Relaxed structures: Fm-3m CaF2(110) on Pnma LaGaO3(001)

2 cells of CaF2(110) on 1 of LaGaO3(001), with [001] along [100]; the film is strained by +1.3% and +1.2% in the plane and −1.1% along its normal. The learned potential PET-MAD placed the film on the substrate, for up to three pairs of terminations. DFT then relaxed up to 6 Å on each side of the interface, with the rest of the substrate held and the rest of the film rigid, and the same atoms of each slab alone.

The interface (20 Ca, 40 F, 14 Ga, 14 La and 42 O atoms), relaxed in r2SCAN+rVV10:
130
Lattice="5.4908 0 0 0 7.7711 0 0 0 51.2" pbc="T T F"
O 0.704 3.737 6.791
O 4.388 7.751 6.765
O 2.873 5.605 7.451
La 5.369 1.809 7.808
Ga 2.332 3.85 7.753
La 5.309 5.69 7.754
Ga 2.888 7.601 7.818
O 2.819 2.04 7.952
O 1.222 7.546 8.662
O 4.173 4.099 9.304
O 1.477 4.109 9.402
O 3.905 7.564 9.462
O 0.019 1.887 10.227
La 2.812 2.017 10.54
Ga 5.462 0.005 10.648
Ga 0.026 3.872 10.618
La 2.698 5.786 10.579
O 0.095 5.875 10.944
O 1.559 0.274 11.773
O 1.473 3.578 11.94
O 4.265 0.287 12.131
O 4.265 3.599 12.131
O 2.795 5.828 12.983
La 0.122 1.943 13.336
Ga 2.745 0 13.364
Ga 2.745 3.886 13.364
La 5.369 5.828 13.393
O 2.696 1.943 13.746
O 1.226 4.173 14.598
O 1.226 7.484 14.598
O 3.972 4.173 14.886
O 3.972 7.484 14.886
O 5.441 1.943 15.738
Ga 0 0 16.119
La 2.867 1.943 16.148
Ga 0 3.886 16.119
La 2.624 5.828 16.091
O 0.05 5.828 16.501
O 1.519 0.287 17.353
O 1.519 3.599 17.353
O 4.265 0.287 17.641
O 4.265 3.599 17.641
O 2.795 5.828 18.493
La 0.122 1.943 18.846
Ga 2.745 0 18.875
Ga 2.745 3.886 18.875
La 5.369 5.828 18.903
O 2.696 1.943 19.256
O 1.177 7.513 20.055
O 4.138 4.208 20.215
O 1.391 4.108 20.325
O 3.946 7.537 20.436
O 5.452 1.961 21.288
La 2.769 1.928 21.601
La 2.664 5.83 21.6
Ga 5.478 0.017 21.663
Ga 5.43 3.879 21.679
O 0.04 5.813 22.008
O 1.61 0.211 22.674
O 3.837 3.724 22.747
O 4.321 0.185 23.278
O 1.018 3.615 23.494
O 2.557 5.806 24.049
Ga 2.6 0.026 24.279
Ga 2.792 3.851 24.267
La 5.408 5.873 24.439
O 2.826 1.944 24.734
La 5.314 1.893 24.844
O 1.08 7.709 25.422
O 4.145 4.115 25.618
F 3.931 7.405 25.859
F 1.038 2.194 27.183
Ca 2.338 0.137 27.305
Ca 2.726 3.772 27.377
F 1.504 5.708 27.465
F 3.782 1.85 27.677
F 3.916 7.389 29.09
Ca 5.415 2.004 29.194
F 4.124 4.054 29.152
F 1.172 0.085 29.271
F 1.353 3.813 29.335
Ca 0.08 5.813 29.281
F 4.106 1.91 31.057
Ca 2.765 3.868 31.144
F 1.436 5.824 31.125
Ca 2.76 7.74 31.097
F 1.397 1.916 31.159
F 4.165 5.789 31.185
Ca 0.03 1.917 33.025
F 1.393 3.86 33.025
F 4.156 3.86 33.025
Ca 0.03 5.803 33.025
F 1.393 7.746 33.025
F 4.156 7.745 33.025
F 1.411 1.917 34.923
F 4.139 1.917 34.922
Ca 2.775 3.86 34.923
F 1.411 5.802 34.923
F 4.139 5.803 34.922
Ca 2.775 7.746 34.923
Ca 0.03 1.917 36.82
F 1.393 3.86 36.82
F 4.156 3.86 36.821
Ca 0.03 5.803 36.82
F 1.393 7.746 36.82
F 4.156 7.745 36.821
F 1.411 1.917 38.718
F 4.139 1.917 38.718
Ca 2.775 3.86 38.718
F 1.411 5.802 38.718
F 4.139 5.803 38.718
Ca 2.775 7.746 38.718
Ca 0.03 1.917 40.588
F 1.397 3.858 40.626
F 4.156 3.858 40.626
Ca 0.03 5.803 40.588
F 1.397 7.744 40.626
F 4.156 7.744 40.626
F 1.417 1.915 42.487
F 4.128 1.915 42.488
F 1.417 5.8 42.487
F 4.128 5.8 42.488
Ca 2.774 3.857 42.595
Ca 2.774 7.743 42.595
Ca 0.029 1.913 44.238
Ca 0.029 5.799 44.238
F 1.316 3.857 44.421
F 4.234 3.856 44.425
F 1.316 7.743 44.421
F 4.234 7.742 44.425

The strained slab of Fm-3m CaF2(110) alone (20 Ca and 40 F atoms), relaxed in r2SCAN+rVV10:
60
Lattice="5.4908 0 0 0 7.7711 0 0 0 30.24" pbc="T T F"
F 1.47 1.927 6.585
F 4.054 1.927 6.586
F 1.47 5.812 6.585
F 4.054 5.812 6.586
Ca 2.762 3.869 6.749
Ca 2.762 7.755 6.749
Ca 0.016 1.927 8.405
Ca 0.016 5.812 8.405
F 1.373 3.87 8.507
F 4.15 3.87 8.507
F 1.373 7.755 8.507
F 4.15 7.755 8.507
F 1.396 1.928 10.371
F 4.127 1.928 10.371
Ca 2.762 3.87 10.405
F 1.396 5.813 10.371
F 4.127 5.813 10.371
Ca 2.762 7.756 10.405
Ca 0.016 1.929 12.273
F 1.379 3.871 12.273
F 4.142 3.871 12.273
Ca 0.016 5.814 12.273
F 1.379 7.757 12.273
F 4.142 7.756 12.273
F 1.397 1.928 14.171
F 4.125 1.929 14.171
Ca 2.761 3.871 14.171
F 1.397 5.813 14.171
F 4.125 5.814 14.171
Ca 2.761 7.757 14.171
Ca 0.016 1.929 16.069
F 1.379 3.871 16.069
F 4.142 3.871 16.069
Ca 0.016 5.814 16.069
F 1.379 7.757 16.069
F 4.142 7.756 16.069
F 1.397 1.928 17.967
F 4.125 1.929 17.966
Ca 2.761 3.871 17.967
F 1.397 5.813 17.967
F 4.125 5.814 17.966
Ca 2.761 7.757 17.967
Ca 0.016 1.929 19.836
Ca 0.016 5.814 19.836
F 1.383 3.87 19.875
F 4.142 3.87 19.875
F 1.383 7.755 19.875
F 4.142 7.755 19.875
F 1.404 1.926 21.736
F 4.114 1.926 21.737
F 1.404 5.811 21.736
F 4.114 5.811 21.737
Ca 2.76 3.868 21.843
Ca 2.76 7.754 21.843
Ca 0.015 1.925 23.486
Ca 0.015 5.81 23.486
F 1.302 3.868 23.669
F 4.22 3.867 23.673
F 1.302 7.754 23.669
F 4.22 7.753 23.673

The interface (20 Ca, 40 F, 14 Ga, 14 La and 42 O atoms), relaxed in r2SCAN+rVV10:
130
Lattice="5.4908 0 0 0 7.7711 0 0 0 51.2" pbc="T T F"
O 4.547 0.043 6.849
O 4.545 3.844 6.849
O 2.488 5.83 7.459
La 0.047 1.947 7.769
La 5.476 5.832 7.772
O 2.627 1.942 7.914
Ga 2.943 3.956 7.854
Ga 2.944 7.705 7.855
O 1.28 4.029 9.006
O 1.281 7.627 9.01
O 3.949 4.169 9.456
O 3.951 7.482 9.454
O 5.372 1.943 10.182
La 2.821 1.944 10.537
Ga 0.012 0.014 10.568
Ga 0.012 3.873 10.569
La 2.604 5.829 10.552
O 0.125 5.828 10.91
O 1.51 0.305 11.809
O 1.51 3.58 11.808
O 4.265 0.287 12.095
O 4.265 3.599 12.095
O 2.795 5.828 12.947
Ga 2.745 0 13.328
La 0.122 1.943 13.3
Ga 2.745 3.886 13.328
La 5.369 5.828 13.357
O 2.696 1.943 13.71
O 1.226 4.173 14.562
O 1.226 7.484 14.562
O 3.972 4.173 14.85
O 3.972 7.484 14.85
O 5.441 1.943 15.702
Ga 0 0 16.084
La 2.867 1.943 16.112
Ga 0 3.886 16.084
La 2.624 5.828 16.055
O 0.05 5.828 16.465
O 1.519 0.287 17.317
O 1.519 3.599 17.317
O 4.265 0.287 17.605
O 4.265 3.599 17.605
O 2.795 5.828 18.457
Ga 2.745 0 18.839
La 0.122 1.943 18.81
Ga 2.745 3.886 18.839
La 5.369 5.828 18.867
O 2.696 1.943 19.22
O 1.19 4.172 20.01
O 1.19 7.484 20.01
O 3.98 4.12 20.404
O 3.979 7.537 20.404
O 5.44 1.943 21.258
La 2.611 5.828 21.491
Ga 0.025 0.004 21.642
La 2.955 1.943 21.591
Ga 0.025 3.881 21.642
O 0.024 5.828 21.998
O 1.705 0.151 22.56
O 1.705 3.735 22.56
O 4.469 0.271 23.397
O 4.468 3.614 23.396
O 2.972 5.828 24.015
Ga 2.679 0.038 24.128
Ga 2.68 3.848 24.128
La 5.442 5.829 24.475
O 2.677 1.943 24.555
La 0.127 1.943 24.936
O 1.253 4.038 25.371
O 1.253 7.619 25.371
F 4.08 5.824 26.839
F 4.055 1.939 27.046
F 1.229 1.943 27.312
Ca 2.442 3.895 27.322
Ca 2.442 7.762 27.323
F 1.415 5.828 27.615
Ca 5.235 1.942 29.119
F 3.867 3.91 29.095
Ca 5.248 5.827 29.096
F 3.867 7.743 29.095
F 1.073 0.062 29.203
F 1.073 3.821 29.202
F 3.849 1.941 31.001
Ca 2.48 3.887 31.043
F 1.122 5.827 31.025
F 3.854 5.827 31.019
Ca 2.48 7.767 31.043
F 1.129 1.942 31.07
Ca 5.23 1.942 32.926
F 1.102 3.884 32.926
F 3.865 3.884 32.927
Ca 5.23 5.827 32.926
F 1.102 7.77 32.926
F 3.865 7.769 32.927
F 1.12 1.941 34.825
F 3.848 1.942 34.824
Ca 2.484 3.884 34.824
F 1.12 5.826 34.825
F 3.848 5.827 34.824
Ca 2.484 7.77 34.824
Ca 5.23 1.942 36.722
F 1.102 3.884 36.722
F 3.865 3.884 36.722
Ca 5.23 5.827 36.722
F 1.102 7.77 36.722
F 3.865 7.769 36.722
F 1.12 1.941 38.62
F 3.848 1.942 38.62
Ca 2.484 3.884 38.62
F 1.12 5.826 38.62
F 3.848 5.827 38.62
Ca 2.484 7.77 38.62
Ca 5.23 1.942 40.489
F 1.106 3.883 40.528
F 3.865 3.883 40.528
Ca 5.23 5.827 40.489
F 1.106 7.768 40.528
F 3.865 7.768 40.528
F 1.126 1.939 42.389
F 3.837 1.939 42.39
F 1.126 5.824 42.389
F 3.837 5.824 42.39
Ca 2.483 3.881 42.497
Ca 2.483 7.767 42.497
Ca 5.229 1.938 44.14
Ca 5.229 5.823 44.14
F 1.025 3.881 44.322
F 3.943 3.88 44.326
F 1.025 7.767 44.322
F 3.943 7.766 44.326
